Relaxed crystal structures

ScHf2Sb (I-4), relaxed in r2SCAN:
{"group": "I-4", "cell": {"a": 11.276, "c": 5.708}, "sites": [["Hf", "8g", 0.0863, 0.1022, 0.2024], ["Sc", "8g", 0.3492, 0.0272, 0.9821], ["Hf", "8g", 0.1835, 0.2154, 0.7596], ["Sb", "8g", 0.294, 0.0341, 0.4808]]}

Hf3Sb (I-4), no spin, relaxed in r2SCAN:
{"group": "I-4", "cell": {"a": 11.202, "c": 5.664}, "sites": [["Hf", "8g", 0.0821, 0.1058, 0.204], ["Hf", "8g", 0.3546, 0.0241, 0.9746], ["Hf", "8g", 0.1854, 0.2151, 0.7614], ["Sb", "8g", 0.2907, 0.034, 0.473]]}

Sc6AsSe5 (C2/m), relaxed in PBEsol:
{"group": "C2/m", "cell": {"a": 6.607, "b": 11.463, "c": 6.622, "beta": 109.4}, "sites": [["Sc", "4i", 0.2431, 0, 0.7572], ["Sc", "8j", 0.2423, 0.162, 0.2418], ["As", "2a", 0, 0, 0], ["Se", "2d", 0, 0.5, 0.5], ["Se", "4g", 0, 0.3336, 0], ["Se", "4h", 0, 0.1694, 0.5]]}

Sc5Se6 (C2/m), no spin, relaxed in r2SCAN:
{"group": "C2/m", "cell": {"a": 12.134, "b": 5.445, "c": 7.669, "beta": 108.2}, "sites": [["Sc", "2a", 0, 0, 0], ["Sc", "4i", 0.3356, 0, 0.6615], ["Sc", "4i", 0.3388, 0, 0.1749], ["Se", "2b", 0, 0.5, 0], ["Se", "2d", 0, 0.5, 0.5], ["Se", "4i", 0.1657, 0, 0.3335], ["Se", "4i", 0.1699, 0, 0.8365]]}

YRhSb (F-43m), no spin, relaxed in r2SCAN:
{"group": "F-43m", "cell": {"a": 6.518}, "sites": [["Y", "4a", 0, 0, 0], ["Rh", "4c", 0.25, 0.25, 0.25], ["Sb", "4b", 0.5, 0.5, 0.5]]}

YRhSb (Pnma), no spin, relaxed in r2SCAN:
{"group": "Pnma", "cell": {"a": 7.175, "b": 4.531, "c": 7.824}, "sites": [["Y", "4c", -0.009, 0.25, 0.7021], ["Rh", "4c", 0.1939, 0.25, 0.0827], ["Sb", "4c", 0.8053, 0.25, 0.0917]]}
